Relaxed structures from a DFT study of Cr on N's site in free-standing monolayer h-BN

They can include metastable forms and reference structures, such as a clean host or a free molecule. Learned potentials proposed many of the starting structures, and made any amorphous part.

A slab (B81CrN80, charge +2, net moment 5 μB), relaxed in r2SCAN+rVV10:
162
Lattice="22.4948 0 0 -11.2474 19.4811 0 0 0 16" pbc="T T F"
B 10 0.002 6.948
B 12.495 0.002 6.946
N 9.998 1.445 6.947
N 12.497 1.445 6.941
B 11.247 2.168 6.938
N 11.248 3.609 6.934
N 13.746 3.609 6.944
B 10.001 4.333 6.945
B 12.494 4.332 6.931
N 9.998 5.773 6.943
N 12.497 5.773 6.926
N 14.995 5.773 6.947
B 11.248 6.495 6.931
B 13.742 6.496 6.929
N 11.248 7.937 6.933
N 13.746 7.937 6.925
N 16.245 7.936 6.945
B 9.999 8.657 6.949
B 12.496 8.657 6.929
B 14.992 8.659 6.931
N -5 10.1 6.943
N 12.497 10.1 6.939
N 14.995 10.1 6.932
B -3.752 10.824 6.949
B 13.745 10.818 6.941
B 16.244 10.821 6.937
N -6.25 12.265 6.945
N -3.751 12.265 6.944
B -5 12.984 6.947
B -2.5 12.987 6.946
N -2.501 14.431 6.945
N 0 14.43 6.95
B -1.249 15.152 6.945
N -1.251 16.596 6.944
B 0 17.317 6.944
N 0 18.761 6.942
B 7.506 0.002 6.991
B 14.989 0.002 6.987
N 7.498 1.445 6.997
N 14.997 1.445 6.982
B 6.264 2.171 7.039
B 8.754 2.168 6.968
B 13.741 2.168 6.953
B 16.231 2.171 7.016
N 6.251 3.609 7.038
N 8.749 3.609 6.967
N 16.245 3.609 7.002
B 7.508 4.335 6.996
B 14.987 4.335 6.96
B 17.477 4.34 7.034
N 7.5 5.773 6.99
N 17.494 5.773 7.004
B 6.259 6.5 7.013
B 8.753 6.496 6.962
B 16.237 6.499 6.961
B 18.733 6.504 7.02
N -3.751 7.935 6.987
N -1.251 7.934 7.031
N 3.751 7.936 7.037
N 6.251 7.937 7.002
N 8.749 7.937 6.962
B -2.505 8.664 6.994
B 0 8.664 7.025
B 2.505 8.664 7.031
B 5.006 8.662 7.011
B 7.503 8.659 6.98
B 17.49 8.662 6.955
N -2.5 10.099 6.968
N 0 10.098 6.993
N 2.501 10.099 7.005
N 5.001 10.1 6.999
N 7.5 10.1 6.981
N 9.998 10.1 6.959
B -1.251 10.825 6.971
B 1.251 10.825 6.989
B 3.752 10.824 6.996
B 6.252 10.821 6.991
B 8.75 10.818 6.976
B 11.248 10.817 6.957
N -1.25 12.264 6.955
N 1.25 12.264 6.972
N 3.751 12.265 6.987
N 6.25 12.265 6.995
N 8.749 12.264 6.994
N 11.248 12.264 6.981
N 13.746 12.264 6.961
B 0 12.988 6.958
B 2.5 12.987 6.975
B 5 12.984 6.992
B 7.499 12.98 7.003
B 9.998 12.976 7.003
B 12.497 12.976 6.987
B 14.996 12.98 6.963
N -7.5 14.429 6.992
N -5.001 14.43 6.96
N 2.501 14.431 6.969
N 5.001 14.43 6.998
N 7.5 14.429 7.026
N 9.998 14.428 7.042
N 12.497 14.428 7.028
B -6.247 15.144 6.988
B -3.748 15.15 6.955
B 3.748 15.15 6.983
B 6.247 15.144 7.02
B 13.749 15.136 7.032
B 1.25 15.152 6.955
N -6.252 16.595 7.018
N -3.752 16.597 6.967
N 1.251 16.596 6.952
N 3.752 16.596 6.986
N 6.252 16.595 7.04
B -4.994 17.314 7
B -2.497 17.317 6.956
B 2.497 17.317 6.965
B 4.994 17.313 7.015
N -5.001 18.762 7.02
N -2.501 18.762 6.961
N 2.501 18.761 6.963
N 5.001 18.762 7.023
B 5.015 0 7.073
B 17.48 0 7.07
N 4.999 1.444 7.092
N 17.496 1.444 7.075
B 18.711 2.179 7.132
N 3.751 3.609 7.142
N 18.744 3.609 7.109
B 5.018 4.34 7.075
B 19.966 4.352 7.135
N -2.501 5.772 7.081
N 0 5.771 7.126
N 2.501 5.772 7.115
N 5.002 5.773 7.054
B -1.257 6.508 7.078
B 1.258 6.508 7.097
B 3.763 6.504 7.067
N 1.251 7.934 7.052
B 8.746 15.135 7.054
B 11.248 15.13 7.063
N -8.749 16.594 7.086
N 8.749 16.594 7.102
N 11.248 16.593 7.131
B -7.49 17.303 7.07
B 7.49 17.302 7.085
B 12.502 17.28 7.146
N -7.499 18.76 7.113
N 7.499 18.76 7.116
N 2.496 1.436 7.239
N 19.999 1.437 7.227
B 3.784 2.179 7.153
N -1.242 3.608 7.231
N 1.242 3.608 7.246
B 0 4.363 7.2
B 2.529 4.352 7.163
B 9.993 17.28 7.152
N -9.994 18.766 7.235
N 9.994 18.766 7.237
B -8.719 19.464 7.194
B 8.719 19.464 7.192
B 1.345 2.219 7.323
B 21.149 2.22 7.313
B 11.248 19.371 7.319
Cr -0.006 1.444 9.075

A slab (B81CrN80, net moment 3 μB), relaxed in r2SCAN+rVV10:
162
Lattice="22.4948 0 0 -11.2474 19.4811 0 0 0 16" pbc="T T F"
B 7.495 0 6.941
B 9.997 0 6.877
B 12.498 0 6.881
N 7.497 1.443 6.946
N 9.997 1.443 6.877
N 12.498 1.443 6.877
N 14.998 1.443 6.947
B 8.747 2.164 6.904
B 11.248 2.164 6.869
B 13.748 2.164 6.902
N 8.747 3.607 6.9
N 11.248 3.607 6.864
N 13.748 3.607 6.891
B 7.497 4.329 6.938
B 9.997 4.329 6.873
B 12.498 4.328 6.867
B 14.998 4.328 6.923
N 7.498 5.772 6.924
N 9.998 5.772 6.867
N 12.498 5.772 6.858
N 14.998 5.772 6.899
B 8.748 6.493 6.888
B 11.248 6.493 6.857
B 13.748 6.493 6.868
B 16.248 6.493 6.922
N -3.748 7.936 6.946
N 6.248 7.936 6.928
N 8.748 7.937 6.883
N 11.248 7.937 6.856
N 13.748 7.936 6.857
N 16.247 7.936 6.89
B -4.997 8.657 6.901
B 4.998 8.658 6.941
B 7.498 8.658 6.902
B 9.998 8.658 6.87
B 12.498 8.658 6.856
B 14.998 8.658 6.866
N -4.998 10.101 6.876
N -2.498 10.099 6.904
N 0 10.099 6.93
N 2.499 10.1 6.933
N 4.999 10.101 6.921
N 7.498 10.101 6.902
N 9.998 10.102 6.882
N 12.497 10.102 6.866
N 14.997 10.101 6.862
B -6.248 10.823 6.868
B -3.748 10.822 6.879
B -1.249 10.821 6.901
B 1.25 10.821 6.917
B 3.749 10.822 6.919
B 6.248 10.823 6.913
B 8.748 10.823 6.901
B 11.248 10.824 6.886
B 13.747 10.824 6.871
N -6.249 12.267 6.875
N -3.749 12.266 6.867
N -1.25 12.265 6.874
N 1.25 12.265 6.89
N 3.749 12.266 6.907
N 6.249 12.266 6.921
N 8.748 12.266 6.927
N 11.248 12.267 6.921
N 13.747 12.267 6.897
B -7.498 12.989 6.902
B -4.999 12.988 6.875
B -2.499 12.987 6.866
B 0 12.987 6.875
B 2.5 12.987 6.895
B 4.999 12.988 6.919
B 7.499 12.988 6.94
B 12.497 12.989 6.936
N -7.499 14.431 6.944
N -5 14.432 6.893
N -2.5 14.431 6.864
N 0 14.43 6.864
N 2.5 14.431 6.89
N 5 14.432 6.933
B -6.25 15.154 6.94
B -3.75 15.153 6.885
B -1.25 15.152 6.863
B 1.25 15.152 6.875
B 3.75 15.153 6.917
N -3.751 16.596 6.904
N -1.25 16.596 6.865
N 1.251 16.595 6.875
N 3.751 16.596 6.93
B -2.501 17.317 6.886
B 0 17.317 6.867
B 2.501 17.317 6.902
N -2.501 18.76 6.894
N 0 18.76 6.868
N 2.502 18.76 6.905
B 15 0 6.951
B 6.248 2.164 7.012
B 16.247 2.164 7.009
N 6.249 3.608 7.003
N 16.247 3.607 6.99
B 17.497 4.329 7.05
N 4.999 5.772 7.016
N 17.497 5.772 6.99
B -3.748 6.493 7.009
B 3.749 6.494 7.035
B 6.248 6.493 6.953
N -1.249 7.933 7.007
N 1.249 7.933 7.02
N 3.749 7.936 6.98
B -2.498 8.656 6.95
B 0 8.656 6.986
B 2.499 8.656 6.976
B 9.998 12.989 6.951
N 7.499 14.431 6.979
N 9.998 14.43 7.014
N 12.497 14.431 7
B -8.748 15.152 7.01
B 6.25 15.154 6.975
B 8.748 15.152 7.033
N -6.251 16.598 6.99
N 6.251 16.597 7.019
B -5.001 17.318 6.961
B 5.001 17.318 6.986
N -5.003 18.761 6.991
N 5.003 18.761 7.007
B 4.996 0.001 7.091
B 17.499 0.001 7.102
N 5.002 1.444 7.102
N 17.494 1.444 7.104
B 4.999 4.329 7.067
N -2.501 5.774 7.104
N 2.502 5.774 7.12
B -1.249 6.491 7.102
B 1.249 6.491 7.112
B 11.248 15.152 7.065
N -8.747 16.593 7.101
N 8.747 16.592 7.119
B -7.5 17.319 7.09
B 7.501 17.318 7.111
B 3.757 2.165 7.239
B 18.738 2.165 7.236
N 3.755 3.61 7.196
N 18.741 3.61 7.185
B -2.504 4.335 7.236
B 2.504 4.335 7.247
N 0 5.768 7.195
N 11.248 16.589 7.193
B -9.994 17.31 7.236
B 9.995 17.31 7.244
N -7.502 18.762 7.18
N 7.502 18.762 7.193
B 19.992 -0.002 7.393
B 0 4.333 7.395
B -8.744 19.479 7.387
N 2.523 1.447 7.46
N 19.972 1.448 7.461
N -1.266 3.625 7.461
N 1.265 3.625 7.464
N -9.99 18.737 7.457
N 9.991 18.738 7.462
B 1.331 2.21 7.809
B 21.164 2.211 7.808
B 11.249 19.389 7.804
Cr 0 1.441 9.144

A slab (B81CrN80, net moment 5 μB), relaxed in r2SCAN+rVV10:
162
Lattice="22.4948 0 0 -11.2474 19.4811 0 0 0 16" pbc="T T F"
B 9.991 0.002 6.947
N 12.496 1.442 6.913
N 14.993 1.437 6.895
N 17.489 1.428 6.913
B 11.25 2.166 6.939
B 13.747 2.162 6.914
B 16.245 2.155 6.919
N 13.757 3.606 6.939
B 6.251 10.824 6.947
N 3.743 12.259 6.928
N 6.247 12.266 6.918
N 8.751 12.275 6.935
B 2.49 12.978 6.927
B 4.992 12.98 6.906
B 7.496 12.988 6.913
N -0.012 14.423 6.939
N 2.487 14.421 6.899
N 4.987 14.422 6.878
N 7.491 14.43 6.892
N 9.995 14.448 6.946
B 1.237 15.144 6.909
B 3.735 15.142 6.876
B 6.235 15.141 6.872
B 8.739 15.155 6.912
N -1.263 16.593 6.944
N 1.236 16.589 6.895
N 3.732 16.585 6.86
N 6.228 16.582 6.855
N 8.732 16.597 6.907
B -0.013 17.313 6.917
B 2.484 17.31 6.874
B 4.98 17.305 6.853
B 7.474 17.3 6.875
N 4.977 18.749 6.856
N 7.46 18.738 6.879
N -0.009 18.758 6.916
N 2.486 18.753 6.875
B 8.694 19.45 6.948
B 1.24 19.479 6.899
B 3.733 19.475 6.873
B 6.222 19.468 6.878
B 7.492 0.008 7.017
N 10 1.445 6.955
N 19.982 1.401 7.006
N 7.505 1.45 7.026
B 18.745 2.14 6.976
B 8.754 2.17 6.992
N 8.761 3.614 7
N 11.257 3.61 6.953
N 16.26 3.597 6.957
N 18.772 3.575 7.02
B 7.515 4.338 7.041
B 10.01 4.335 6.977
B 12.508 4.331 6.953
B 15.01 4.323 6.959
B 17.519 4.308 6.998
N 7.515 5.782 7.03
N 10.012 5.779 6.983
N 12.51 5.775 6.969
N 15.012 5.767 6.983
N 17.517 5.75 7.022
B 6.265 6.503 7.047
B 8.762 6.502 6.998
B 11.261 6.499 6.976
B 13.761 6.494 6.981
B 16.265 6.482 7.007
N -3.732 7.906 7.046
N 3.759 7.939 7.044
N 6.261 7.945 7.009
N 8.761 7.946 6.985
N 11.26 7.944 6.979
N 13.759 7.939 6.992
N 16.26 7.927 7.018
B -4.983 8.642 7.031
B -2.488 8.634 7.046
B 2.503 8.649 7.038
B 5.007 8.661 7.007
B 7.509 8.666 6.983
B 10.009 8.667 6.976
B 12.509 8.665 6.986
B 15.009 8.658 7.008
N -4.994 10.092 7.029
N -2.498 10.084 7.029
N -0.001 10.085 7.017
N 2.498 10.093 6.993
N 5.002 10.102 6.969
N 7.506 10.108 6.958
N 10.007 10.112 6.967
N 12.505 10.111 6.989
N 15.002 10.105 7.013
B -6.244 10.825 7.021
B -3.747 10.814 7.024
B -1.251 10.81 7.011
B 1.246 10.811 6.989
B 3.747 10.816 6.963
B 8.755 10.831 6.952
B 11.255 10.835 6.975
B 13.753 10.834 7.003
N -6.255 12.275 7.022
N -3.756 12.262 7.014
N -1.257 12.256 6.988
N 1.242 12.256 6.957
N 11.25 12.282 6.973
N 13.745 12.282 7.008
B -7.505 13.009 7.019
B -5.005 12.994 7.017
B -2.507 12.983 6.994
B -0.009 12.979 6.961
B 9.999 13.002 6.95
B 12.496 13.01 6.995
N -5.013 14.441 7.014
N -2.512 14.429 6.981
N -7.517 14.46 7.029
N 12.488 14.459 7.006
B -1.262 15.149 6.954
B -8.767 15.198 7.032
B -6.263 15.174 7.027
B -3.761 15.157 6.997
B 11.241 15.182 6.985
N -6.271 16.62 7.041
N -3.764 16.602 6.997
N 11.233 16.634 7.007
B -5.014 17.33 7.03
B -2.512 17.319 6.971
B 9.976 17.328 6.967
N -2.508 18.763 6.973
N 9.954 18.769 7
B 4.989 0.02 7.122
B 22.37 0.13 7.14
B 21.296 1.991 7.146
B 6.261 2.176 7.089
N 6.269 3.619 7.099
B -2.444 4.25 7.083
N -2.465 5.71 7.084
N 5.019 5.784 7.106
B -3.719 6.453 7.05
B -1.227 6.454 7.099
B 1.262 6.475 7.141
B 3.766 6.499 7.103
N -1.239 7.905 7.063
N 1.255 7.921 7.075
B 0.005 8.639 7.052
N -8.784 16.655 7.065
B -10.038 17.404 7.068
B -7.521 17.356 7.078
N -7.524 18.797 7.145
N -5.01 18.773 7.052
N -10.068 18.883 7.147
N 5.013 1.46 7.151
N -1.178 3.485 7.16
B 5.024 4.343 7.165
N 0.019 5.731 7.164
N 2.521 5.776 7.166
B 2.48 0.061 7.274
B 3.779 2.187 7.303
N 3.785 3.628 7.295
B 0.043 4.281 7.287
B 2.534 4.343 7.311
N 2.542 1.478 7.496
N 1.302 3.626 7.503
B 1.383 2.239 7.927
Cr -0.132 1.36 9.147

A slab (B81CrN80, charge +1, net moment 4 μB), relaxed in r2SCAN+rVV10:
162
Lattice="22.4948 0 0 -11.2474 19.4811 0 0 0 16" pbc="T T F"
B 9.995 0.001 6.935
B 12.49 -0.001 6.898
N 9.999 1.444 6.925
N 12.496 1.443 6.902
N 14.992 1.441 6.935
B 11.248 2.167 6.909
B 13.742 2.166 6.921
N 8.756 3.611 6.938
N 11.252 3.61 6.911
N 13.751 3.608 6.939
B 10.005 4.334 6.918
B 12.5 4.332 6.926
N 7.508 5.778 6.946
N 10.005 5.776 6.915
N 12.503 5.774 6.938
B 8.758 6.499 6.921
B 11.254 6.498 6.926
N 6.256 7.941 6.935
N 8.755 7.941 6.913
N 11.254 7.94 6.935
B 5.006 8.662 6.949
B 7.506 8.662 6.914
B 10.004 8.662 6.923
N 5.001 10.102 6.921
N 7.503 10.104 6.905
N 10.003 10.106 6.932
B 3.749 10.819 6.931
B 6.251 10.822 6.903
B 8.752 10.824 6.919
N 3.746 12.262 6.907
N 6.248 12.265 6.895
N 8.75 12.269 6.93
B 2.495 12.982 6.917
B 4.995 12.982 6.893
B 7.497 12.982 6.914
N -0.007 14.426 6.945
N 2.493 14.426 6.898
N 4.994 14.426 6.887
N 7.495 14.428 6.927
B 1.242 15.148 6.912
B 3.741 15.146 6.887
B 6.241 15.142 6.909
N 1.243 16.592 6.899
N 3.742 16.591 6.886
N 6.24 16.588 6.927
B -0.007 17.315 6.919
B 2.49 17.313 6.889
B 4.986 17.309 6.91
N -0.005 18.759 6.91
N 2.493 18.757 6.892
N 4.989 18.755 6.93
B 3.737 19.479 6.914
B 7.499 0.005 7.024
N 7.504 1.447 7.005
N 17.486 1.437 7.034
B 8.755 2.169 6.952
B 16.233 2.164 6.992
N 6.262 3.615 7.036
N 16.25 3.604 7.021
B 7.512 4.337 6.968
B 14.996 4.33 6.984
N 5.012 5.78 7.036
N 15.002 5.771 7.003
B 6.262 6.502 6.967
B 13.751 6.496 6.974
N 3.756 7.939 7.004
N 13.752 7.938 6.988
B 2.504 8.656 7.023
B 12.502 8.661 6.967
B 15 8.659 7.026
N -0.001 10.092 7.04
N 2.499 10.096 6.976
N 12.501 10.105 6.985
N 14.999 10.102 7.038
B -1.251 10.817 7.042
B 1.248 10.817 6.989
B 11.251 10.825 6.968
B 13.749 10.825 7.023
N -1.254 12.26 7.01
N 1.245 12.26 6.954
N 11.249 12.271 6.995
N 13.746 12.272 7.05
B -2.503 12.985 7.025
B -0.005 12.983 6.969
B 9.999 12.987 6.976
B 12.497 12.991 7.044
N -2.506 14.43 7.01
N 9.997 14.435 7.013
B -1.256 15.15 6.969
B 8.741 15.141 6.984
B -3.755 15.154 7.04
N -3.758 16.599 7.038
N -1.257 16.594 6.955
N 8.737 16.589 7.028
B -2.505 17.318 6.989
B 7.481 17.3 6.993
N 7.479 18.748 7.04
N -2.504 18.761 6.977
B 6.225 19.474 6.996
B 6.266 2.174 7.062
B 18.715 2.16 7.139
B 5.024 4.343 7.099
B 17.494 4.326 7.094
N 17.503 5.763 7.1
B -3.743 6.482 7.141
B 3.766 6.504 7.062
B 16.249 6.492 7.051
N -3.743 7.922 7.115
N -1.245 7.92 7.137
N 1.254 7.928 7.096
N 16.251 7.933 7.055
B -2.496 8.649 7.11
B -4.995 8.653 7.081
B 0.003 8.651 7.092
N -4.997 10.096 7.072
N -2.499 10.091 7.075
B -6.248 10.823 7.06
B -3.749 10.819 7.067
N -6.252 12.269 7.07
N -3.753 12.264 7.054
B -7.501 12.993 7.076
B -5.002 12.989 7.066
N -7.507 14.443 7.11
N -5.007 14.436 7.072
N 12.493 14.441 7.093
B -8.755 15.163 7.134
B -6.255 15.159 7.105
B 11.244 15.152 7.086
N -6.261 16.608 7.133
B -5.003 17.322 7.09
B 9.979 17.292 7.135
N -5.004 18.767 7.094
B 5.004 0.012 7.176
N 19.97 1.419 7.243
N 5.015 1.453 7.163
N 3.777 3.624 7.246
N 18.753 3.594 7.171
N -2.486 5.746 7.21
N 2.516 5.781 7.164
B -1.241 6.481 7.203
B 1.263 6.492 7.178
N -8.765 16.619 7.205
N 11.239 16.607 7.165
B -7.505 17.33 7.199
B 12.482 17.331 7.248
N 9.964 18.749 7.242
B 8.702 19.454 7.172
B 3.792 2.187 7.297
B 20.001 4.309 7.253
B 2.54 4.355 7.297
N 0.011 5.752 7.263
N -7.51 18.779 7.26
B 2.513 0.032 7.412
N -1.221 3.556 7.394
B 0.034 4.324 7.414
N -10.028 18.81 7.393
N 2.549 1.47 7.53
B 21.171 2.128 7.46
N 1.298 3.637 7.531
B 11.178 19.435 7.46
B 1.401 2.251 7.886
Cr -0.051 1.413 9.114

A slab (B81CrN80, charge +1, net moment 6 μB), relaxed in r2SCAN+rVV10:
162
Lattice="22.4948 0 0 -11.2474 19.4811 0 0 0 16" pbc="T T F"
B 5.002 0.001 6.946
B 7.499 0.002 6.894
B 9.998 0.002 6.878
B 12.498 0.001 6.898
B 14.996 0.002 6.947
N 7.492 1.445 6.91
N 9.996 1.445 6.882
N 12.499 1.444 6.89
N 15.003 1.444 6.934
B 6.247 2.167 6.95
B 8.747 2.166 6.899
B 11.248 2.166 6.884
B 13.748 2.166 6.905
N 8.746 3.608 6.914
N 11.248 3.608 6.886
N 13.75 3.608 6.896
N 16.252 3.607 6.944
B 7.5 4.33 6.948
B 9.998 4.33 6.902
B 12.497 4.33 6.888
B 14.996 4.33 6.911
N 9.997 5.772 6.914
N 12.498 5.772 6.888
N 14.999 5.771 6.899
N 17.5 5.768 6.943
B 8.749 6.494 6.944
B 11.248 6.494 6.903
B 13.747 6.494 6.889
B 16.246 6.494 6.909
N -3.747 7.931 6.93
N 11.248 7.937 6.913
N 13.748 7.936 6.887
N 16.248 7.934 6.893
B -4.999 8.657 6.901
B -2.501 8.658 6.943
B 9.999 8.658 6.941
B 12.497 8.658 6.902
B 14.996 8.658 6.885
N -4.999 10.099 6.886
N -2.499 10.098 6.921
N 12.497 10.102 6.912
N 14.996 10.101 6.882
B -6.249 10.822 6.879
B -3.75 10.822 6.894
B -1.25 10.822 6.935
B 11.248 10.822 6.942
B 13.746 10.822 6.899
N -6.251 12.267 6.877
N -3.75 12.265 6.881
N -1.25 12.264 6.916
N 13.746 12.268 6.91
B -7.5 12.987 6.896
B -5 12.987 6.874
B -2.5 12.987 6.89
B 0 12.987 6.931
B 12.497 12.986 6.945
N -7.503 14.435 6.907
N -5.002 14.432 6.873
N -2.501 14.431 6.879
N 0 14.431 6.915
B -8.75 15.153 6.946
B -6.25 15.151 6.892
B -3.75 15.152 6.872
B -1.25 15.152 6.89
B 1.25 15.152 6.932
N -6.254 16.598 6.903
N -3.753 16.597 6.872
N -1.251 16.596 6.88
N 1.251 16.596 6.919
B -7.497 17.314 6.945
B -4.999 17.317 6.89
B -2.5 17.318 6.873
B 0 17.318 6.893
B 2.5 17.317 6.938
N -5.004 18.763 6.905
N -2.502 18.762 6.876
N 0 18.761 6.885
N 2.502 18.762 6.925
B 17.493 0.001 7.009
N 4.986 1.444 6.973
N 17.51 1.444 7.002
B 3.748 2.168 7.029
B 16.248 2.166 6.959
B 18.748 2.169 7.037
N 3.741 3.602 7.047
N 6.244 3.607 6.971
N 18.755 3.602 7.022
B 5.002 4.331 7.012
B 17.494 4.33 6.968
B 19.993 4.326 7.036
N -2.493 5.76 7
N 0 5.767 7.041
N 4.996 5.768 7.018
N 7.497 5.771 6.964
B -3.749 6.491 6.956
B -1.252 6.496 7.007
B 1.253 6.497 7.038
B 3.751 6.492 7.032
B 6.251 6.494 6.994
N -1.249 7.932 6.981
N 1.25 7.932 7.018
N 3.748 7.931 7.024
N 6.248 7.935 6.999
N 8.748 7.936 6.957
B 0 8.659 6.99
B 2.502 8.658 7.016
B 5 8.657 7.011
B 7.5 8.658 6.983
N 0 10.098 6.969
N 2.5 10.099 7.001
N 5 10.099 7.007
N 7.499 10.101 6.991
N 9.998 10.102 6.956
B 1.251 10.823 6.978
B 3.751 10.822 7.001
B 6.25 10.822 7.002
B 8.749 10.822 6.982
N 1.25 12.265 6.962
N 3.751 12.265 6.994
N 6.251 12.267 7.006
N 8.75 12.268 6.997
N 11.248 12.268 6.961
B 2.5 12.987 6.973
B 5 12.987 7.001
B 7.5 12.987 7.009
B 9.999 12.986 6.991
N 2.501 14.431 6.963
N 5.002 14.432 7.001
N 7.503 14.435 7.022
N 10 14.435 7.015
N 12.496 14.436 6.968
B 11.248 15.149 7.009
B 3.75 15.152 6.979
B 6.25 15.151 7.015
B 8.751 15.152 7.03
N -8.755 16.606 6.971
N 3.753 16.597 6.971
N 6.253 16.598 7.019
N 8.756 16.606 7.049
N 11.248 16.606 7.045
B 4.999 17.317 6.991
B 7.498 17.313 7.038
B 12.494 17.316 7.027
N -7.503 18.763 6.969
N 5.004 18.762 6.983
N 7.503 18.762 7.042
B -8.736 19.474 7.032
N 2.471 1.436 7.072
N 20.024 1.436 7.092
N -1.229 3.587 7.091
N 1.23 3.586 7.104
B 0.001 4.343 7.076
B 2.503 4.326 7.067
N 2.494 5.761 7.051
B 10.002 17.316 7.065
N -10.005 18.788 7.071
N 10.006 18.788 7.103
B 8.736 19.474 7.076
B -1.252 2.166 7.168
B 1.253 2.165 7.168
B -11.246 19.478 7.167
Cr 0.006 1.439 9.128

A slab (B81CrN80, charge +2, net moment 5 μB), relaxed in HSE06:
162
Lattice="22.4557 0 0 -11.2278 19.4472 0 0 0 16" pbc="T T F"
N 7.486 10.083 6.949
B 5.005 0 7.042
B 7.493 0.002 7.006
B 9.983 0.002 6.992
B 12.473 0.002 6.991
B 14.963 0.002 7.003
B 17.451 0 7.037
N 4.988 1.442 7.047
N 7.484 1.443 7.003
N 9.98 1.442 6.988
N 12.476 1.442 6.99
N 14.971 1.443 7.006
N 17.468 1.442 7.05
B 6.251 2.167 7.014
B 8.739 2.165 6.989
B 11.228 2.164 6.985
B 13.717 2.165 6.994
B 16.205 2.167 7.021
N 6.238 3.603 7.003
N 8.733 3.603 6.981
N 11.228 3.603 6.979
N 13.722 3.603 6.99
N 16.217 3.603 7.018
B 5.008 4.332 7.014
B 7.495 4.327 6.982
B 9.983 4.325 6.973
B 12.472 4.325 6.98
B 14.961 4.327 6.998
B 17.448 4.332 7.033
N 2.496 5.759 7.033
N 4.992 5.762 6.993
N 7.487 5.763 6.97
N 9.981 5.763 6.965
N 12.475 5.763 6.974
N 14.969 5.763 6.992
N 17.464 5.762 7.019
B -1.255 6.495 7.039
B 1.255 6.495 7.029
B 3.755 6.491 6.998
B 6.247 6.488 6.971
B 8.738 6.485 6.961
B 11.228 6.484 6.965
B 13.718 6.485 6.978
B 16.209 6.488 6.998
B 18.701 6.491 7.023
N -3.744 7.921 7.007
N -1.249 7.919 7.014
N 1.249 7.919 7.003
N 3.744 7.921 6.979
N 6.239 7.923 6.959
N 8.734 7.923 6.953
N 11.228 7.923 6.96
N 13.722 7.923 6.973
N 16.216 7.923 6.991
B -2.501 8.648 7.004
B 0 8.649 7.001
B 2.501 8.648 6.983
B 4.996 8.646 6.962
B 7.49 8.644 6.952
B 9.982 8.642 6.953
B 12.474 8.642 6.964
B 14.966 8.644 6.979
B 17.459 8.646 6.994
N -4.992 10.083 6.99
N -2.496 10.082 6.995
N 0 10.08 6.989
N 2.496 10.082 6.973
N 4.992 10.083 6.956
N 9.981 10.083 6.952
N 12.475 10.083 6.964
N 14.969 10.083 6.978
B -3.745 10.805 6.991
B -1.249 10.806 6.99
B 1.249 10.806 6.978
B 3.746 10.805 6.962
B 6.24 10.802 6.951
B 8.734 10.8 6.95
B 11.228 10.798 6.959
B 13.721 10.8 6.972
B 16.215 10.802 6.984
N -6.239 12.244 6.987
N -3.744 12.244 6.991
N -1.248 12.243 6.987
N 1.248 12.243 6.977
N 3.744 12.244 6.963
N 6.239 12.244 6.955
N 8.734 12.243 6.957
N 11.228 12.243 6.967
N 13.722 12.243 6.978
B -4.991 12.962 6.991
B -2.496 12.964 6.99
B 0 12.965 6.982
B 2.496 12.964 6.971
B 4.991 12.962 6.961
B 7.486 12.958 6.96
B 9.98 12.954 6.968
B 12.475 12.954 6.979
B 14.97 12.958 6.987
N -7.487 14.405 7
N -4.992 14.405 6.998
N -2.497 14.406 6.993
N 0 14.405 6.985
N 2.497 14.406 6.976
N 4.993 14.406 6.971
N 7.488 14.405 6.976
N 9.981 14.404 6.99
N 12.475 14.404 7
B -6.236 15.118 7.005
B -3.742 15.124 6.997
B -1.247 15.126 6.99
B 1.247 15.126 6.982
B 3.742 15.124 6.977
B 6.236 15.118 6.98
B 8.731 15.111 6.994
B 11.228 15.105 7.01
B 13.725 15.111 7.011
N -8.735 16.567 7.044
N -6.241 16.567 7.02
N -3.745 16.568 7.003
N -1.248 16.567 6.993
N 1.249 16.567 6.987
N 3.746 16.568 6.987
N 6.241 16.567 7
N 8.735 16.567 7.03
B -7.478 17.273 7.041
B -4.985 17.284 7.014
B -2.493 17.287 6.998
B 0 17.287 6.99
B 2.493 17.287 6.989
B 4.985 17.284 6.998
B 7.478 17.273 7.026
N -4.993 18.73 7.021
N -2.496 18.729 6.999
N 0 18.729 6.991
N 2.496 18.729 6.994
N 4.993 18.73 7.012
N 2.484 1.435 7.147
N 19.972 1.435 7.148
B 3.772 2.174 7.078
B 18.684 2.174 7.084
N 1.237 3.595 7.143
N 3.742 3.601 7.06
N 18.714 3.601 7.074
B 2.521 4.341 7.071
B 19.935 4.34 7.085
B 0 4.353 7.113
N -2.495 5.759 7.052
N 0 5.759 7.06
N 11.228 16.567 7.056
B 9.977 17.254 7.068
B 12.479 17.254 7.075
N -9.981 18.739 7.146
N -7.488 18.729 7.066
N 7.488 18.729 7.057
N 9.981 18.739 7.14
B -8.706 19.432 7.115
B 8.706 19.432 7.11
B 1.329 2.208 7.201
B 21.128 2.208 7.203
N -1.237 3.595 7.151
B 11.228 19.352 7.199
Cr 0.003 1.438 9.051
